Relaxed surfaces of Ba11In6O3 (I4/mcm)

Miller indices refer to the conventional cell with roughly a = 15.6 Å, c = 11.2 Å. A slab's termination, or an adsorbate's site, needn't be the most stable one. Unless it was free, the lattice is the bulk crystal's, which may come from another functional.

A (001) slab with H added as an adsorbate (44 Ba, 1 H, 24 In and 12 O atoms), relaxed in RPBE with the first 58 atoms held:
81
Lattice="15.8429 0 0 0 15.8429 0 0 0 26.6216" pbc="T T F"
Ba 13.605 2.033 6.699
Ba 2.033 2.237 6.699
Ba 9.954 5.684 6.699
Ba 5.684 5.889 6.699
Ba 10.159 9.954 6.699
Ba 5.889 10.159 6.699
Ba 13.81 13.605 6.699
Ba 2.237 13.81 6.699
O 0 0 6.904
O 7.921 7.921 6.904
O 4.28 3.642 7.033
O 12.201 4.28 7.033
O 3.642 11.563 7.033
O 11.563 12.201 7.033
Ba 6.03 1.891 7.175
Ba 13.951 6.03 7.175
Ba 1.891 9.813 7.175
Ba 9.813 13.951 7.175
Ba 0 0 9.386
In 8.987 1.066 9.422
In 1.066 6.856 9.422
Ba 7.921 7.921 9.386
In 14.777 8.987 9.422
In 6.856 14.777 9.422
In 3.817 0.022 9.47
Ba 11.57 3.649 9.508
In 15.821 3.817 9.47
In 7.9 4.105 9.47
Ba 3.649 4.273 9.508
In 4.105 7.943 9.47
In 11.738 7.9 9.47
Ba 12.194 11.57 9.508
In 7.943 11.738 9.47
In 0.022 12.026 9.47
Ba 4.273 12.194 9.508
In 12.026 15.821 9.47
Ba 5.929 1.993 11.773
Ba 13.85 5.929 11.773
Ba 1.993 9.914 11.773
Ba 9.914 13.85 11.773
O 0 0 12.348
Ba 2.001 2.001 12.348
Ba 13.842 2.001 12.348
O 3.961 3.961 12.348
O 11.882 3.961 12.348
Ba 5.921 5.921 12.348
Ba 9.922 5.921 12.348
O 7.921 7.921 12.348
Ba 5.921 9.922 12.348
Ba 9.922 9.922 12.348
O 3.961 11.882 12.348
O 11.882 11.882 12.348
Ba 2.001 13.842 12.348
Ba 13.842 13.842 12.348
Ba 9.914 1.993 12.923
Ba 1.993 5.929 12.923
Ba 13.85 9.914 12.923
Ba 5.929 13.85 12.923
In 11.981 0.028 14.988
In 0.043 3.886 15.017
In 7.949 4.06 14.988
In 4.035 7.878 15.017
In 11.808 7.964 15.017
In 7.894 11.783 14.988
In 15.8 11.957 15.017
In 3.862 15.815 14.988
Ba 12.228 4.306 15.142
In 14.738 6.816 15.146
In 1.105 9.027 15.146
Ba 3.615 11.537 15.142
Ba 0 0 15.191
Ba 4.252 3.67 15.169
Ba 7.921 7.921 15.191
Ba 11.591 12.173 15.169
In 6.791 1.131 15.263
In 9.052 14.712 15.263
Ba 9.584 1.663 17.274
Ba 6.258 14.18 17.274
Ba 1.493 6.429 17.533
Ba 14.35 9.414 17.533
H 0 7.921 18.895

A (001) slab with H added as an adsorbate (44 Ba, 1 H, 24 In and 12 O atoms), relaxed in RPBE with the first 44 atoms held:
81
Lattice="15.8429 0 0 0 15.8429 0 0 0 26.6216" pbc="T T F"
Ba 9.581 1.66 6.844
Ba 1.66 6.262 6.844
Ba 14.183 9.581 6.844
Ba 6.262 14.183 6.844
Ba 0 0 8.937
In 6.804 1.117 8.871
In 14.725 6.804 8.871
Ba 7.921 7.921 8.937
In 1.117 9.039 8.871
In 9.039 14.725 8.871
Ba 4.293 3.629 8.983
Ba 12.214 4.293 8.983
Ba 3.629 11.55 8.983
Ba 11.55 12.214 8.983
In 11.983 0.041 9.126
In 0.041 3.86 9.126
In 7.962 4.062 9.126
In 4.062 7.881 9.126
In 11.781 7.962 9.126
In 7.881 11.781 9.126
In 15.802 11.983 9.126
In 3.86 15.802 9.126
Ba 9.914 1.993 11.198
Ba 1.993 5.929 11.198
Ba 13.85 9.914 11.198
Ba 5.929 13.85 11.198
O 0 0 11.773
Ba 2.001 2.001 11.773
Ba 13.842 2.001 11.773
O 3.961 3.961 11.773
O 11.882 3.961 11.773
Ba 5.921 5.921 11.773
Ba 9.922 5.921 11.773
O 7.921 7.921 11.773
Ba 5.921 9.922 11.773
Ba 9.922 9.922 11.773
O 3.961 11.882 11.773
O 11.882 11.882 11.773
Ba 2.001 13.842 11.773
Ba 13.842 13.842 11.773
Ba 5.929 1.993 12.348
Ba 13.85 5.929 12.348
Ba 1.993 9.914 12.348
Ba 9.914 13.85 12.348
In 12.034 0.011 14.479
Ba 11.594 3.667 14.491
In 3.976 7.863 14.466
Ba 12.193 11.627 14.534
In 3.945 15.789 14.487
In 15.72 3.77 14.633
In 7.933 4.117 14.624
Ba 3.575 4.216 14.624
In 15.83 12.024 14.63
Ba 4.361 12.142 14.626
In 1.008 6.846 14.719
In 11.683 7.865 14.732
In 6.949 14.761 14.748
In 9.056 1.117 14.8
In 14.709 9.003 14.788
In 8.099 11.73 14.765
Ba 0.061 15.815 14.83
Ba 7.814 7.916 14.874
Ba 5.996 1.948 16.921
Ba 13.943 5.937 16.95
Ba 1.899 9.862 16.92
O 4.183 3.552 17.033
O 3.703 11.482 17.026
Ba 10.01 14.154 17.05
O 0.928 0.008 17.184
O 12.061 4.144 17.2
O 6.859 7.974 17.185
O 11.712 12.159 17.2
Ba 5.371 6.054 17.511
Ba 2.48 13.958 17.483
Ba 12.986 1.876 17.587
Ba 1.915 2.264 17.563
Ba 9.976 5.273 17.591
Ba 10.544 10.09 17.583
Ba 5.943 10.224 17.618
Ba 13.786 13.3 17.714
H 12.177 15.269 18.492

A (001) slab with H added as an adsorbate (44 Ba, 1 H, 24 In and 12 O atoms), relaxed in RPBE with the first 44 atoms held:
81
Lattice="15.8429 0 0 0 15.8429 0 0 0 26.6216" pbc="T T F"
Ba 9.581 1.66 6.844
Ba 1.66 6.262 6.844
Ba 14.183 9.581 6.844
Ba 6.262 14.183 6.844
Ba 0 0 8.937
In 6.804 1.117 8.871
In 14.725 6.804 8.871
Ba 7.921 7.921 8.937
In 1.117 9.039 8.871
In 9.039 14.725 8.871
Ba 4.293 3.629 8.983
Ba 12.214 4.293 8.983
Ba 3.629 11.55 8.983
Ba 11.55 12.214 8.983
In 11.983 0.041 9.126
In 0.041 3.86 9.126
In 7.962 4.062 9.126
In 4.062 7.881 9.126
In 11.781 7.962 9.126
In 7.881 11.781 9.126
In 15.802 11.983 9.126
In 3.86 15.802 9.126
Ba 9.914 1.993 11.198
Ba 1.993 5.929 11.198
Ba 13.85 9.914 11.198
Ba 5.929 13.85 11.198
O 0 0 11.773
Ba 2.001 2.001 11.773
Ba 13.842 2.001 11.773
O 3.961 3.961 11.773
O 11.882 3.961 11.773
Ba 5.921 5.921 11.773
Ba 9.922 5.921 11.773
O 7.921 7.921 11.773
Ba 5.921 9.922 11.773
Ba 9.922 9.922 11.773
O 3.961 11.882 11.773
O 11.882 11.882 11.773
Ba 2.001 13.842 11.773
Ba 13.842 13.842 11.773
Ba 5.929 1.993 12.348
Ba 13.85 5.929 12.348
Ba 1.993 9.914 12.348
Ba 9.914 13.85 12.348
Ba 11.596 3.642 14.518
Ba 3.649 4.269 14.514
Ba 12.139 11.534 14.547
In 7.937 11.803 14.521
In 15.829 3.849 14.554
In 11.722 7.83 14.64
In 4.113 7.934 14.625
In 0.02 12.033 14.648
Ba 4.287 12.185 14.551
In 12.028 15.811 14.589
In 3.78 0.042 14.667
In 7.884 4.12 14.685
In 9.006 1.086 14.781
In 1.079 6.853 14.758
Ba 7.919 7.915 14.801
In 14.766 9.011 14.789
In 6.85 14.782 14.765
Ba 15.84 15.814 14.812
Ba 5.991 1.901 16.935
Ba 13.944 6.014 16.904
Ba 1.98 9.812 16.924
Ba 9.884 13.905 16.908
O 4.22 3.756 17.141
O 3.744 11.619 17.125
O 11.578 12.032 17.149
O 12.145 4.173 17.163
O 7.991 8.718 17.177
O 15.729 0.93 17.443
Ba 10.199 9.736 17.548
Ba 6.132 10.304 17.494
Ba 13.26 1.93 17.586
Ba 1.932 2.679 17.555
Ba 10.035 5.219 17.62
Ba 5.321 5.841 17.575
Ba 2.941 13.721 17.787
Ba 13.761 12.58 17.856
H 15.762 0.175 18.063

A (001) slab (44 Ba, 24 In and 12 O atoms), relaxed in RPBE with the first 44 atoms held:
80
Lattice="15.8429 0 0 0 15.8429 0 0 0 26.6216" pbc="T T F"
Ba 9.581 1.66 6.844
Ba 1.66 6.262 6.844
Ba 14.183 9.581 6.844
Ba 6.262 14.183 6.844
Ba 0 0 8.937
In 6.804 1.117 8.871
In 14.725 6.804 8.871
Ba 7.921 7.921 8.937
In 1.117 9.039 8.871
In 9.039 14.725 8.871
Ba 4.293 3.629 8.983
Ba 12.214 4.293 8.983
Ba 3.629 11.55 8.983
Ba 11.55 12.214 8.983
In 11.983 0.041 9.126
In 0.041 3.86 9.126
In 7.962 4.062 9.126
In 4.062 7.881 9.126
In 11.781 7.962 9.126
In 7.881 11.781 9.126
In 15.802 11.983 9.126
In 3.86 15.802 9.126
Ba 9.914 1.993 11.198
Ba 1.993 5.929 11.198
Ba 13.85 9.914 11.198
Ba 5.929 13.85 11.198
O 0 0 11.773
Ba 2.001 2.001 11.773
Ba 13.842 2.001 11.773
O 3.961 3.961 11.773
O 11.882 3.961 11.773
Ba 5.921 5.921 11.773
Ba 9.922 5.921 11.773
O 7.921 7.921 11.773
Ba 5.921 9.922 11.773
Ba 9.922 9.922 11.773
O 3.961 11.882 11.773
O 11.882 11.882 11.773
Ba 2.001 13.842 11.773
Ba 13.842 13.842 11.773
Ba 5.929 1.993 12.348
Ba 13.85 5.929 12.348
Ba 1.993 9.914 12.348
Ba 9.914 13.85 12.348
Ba 11.601 3.657 14.508
In 3.982 7.871 14.477
Ba 12.165 11.578 14.508
In 3.939 15.794 14.48
In 7.952 4.102 14.628
Ba 3.578 4.22 14.625
In 15.813 12.024 14.627
Ba 4.344 12.141 14.626
In 15.706 3.776 14.691
In 1.017 6.859 14.713
In 11.677 7.864 14.698
In 8.059 11.698 14.693
In 6.905 14.78 14.713
In 12.088 15.786 14.697
In 9.041 1.096 14.759
In 14.723 9.017 14.758
Ba 7.825 7.903 14.859
Ba 0.095 15.825 14.855
Ba 6.025 1.953 16.928
Ba 13.948 6.061 16.931
Ba 1.896 9.873 16.927
Ba 9.819 13.984 16.931
O 4.219 3.568 17.032
O 3.701 11.489 17.032
O 1.016 0.04 17.182
O 12.097 4.206 17.205
O 6.898 7.963 17.183
O 11.671 12.129 17.203
Ba 5.391 6.052 17.513
Ba 2.526 13.973 17.511
Ba 13.214 2.107 17.606
Ba 1.967 2.289 17.589
Ba 9.979 5.291 17.599
Ba 10.555 10.03 17.607
Ba 5.954 10.212 17.593
Ba 13.788 13.216 17.597
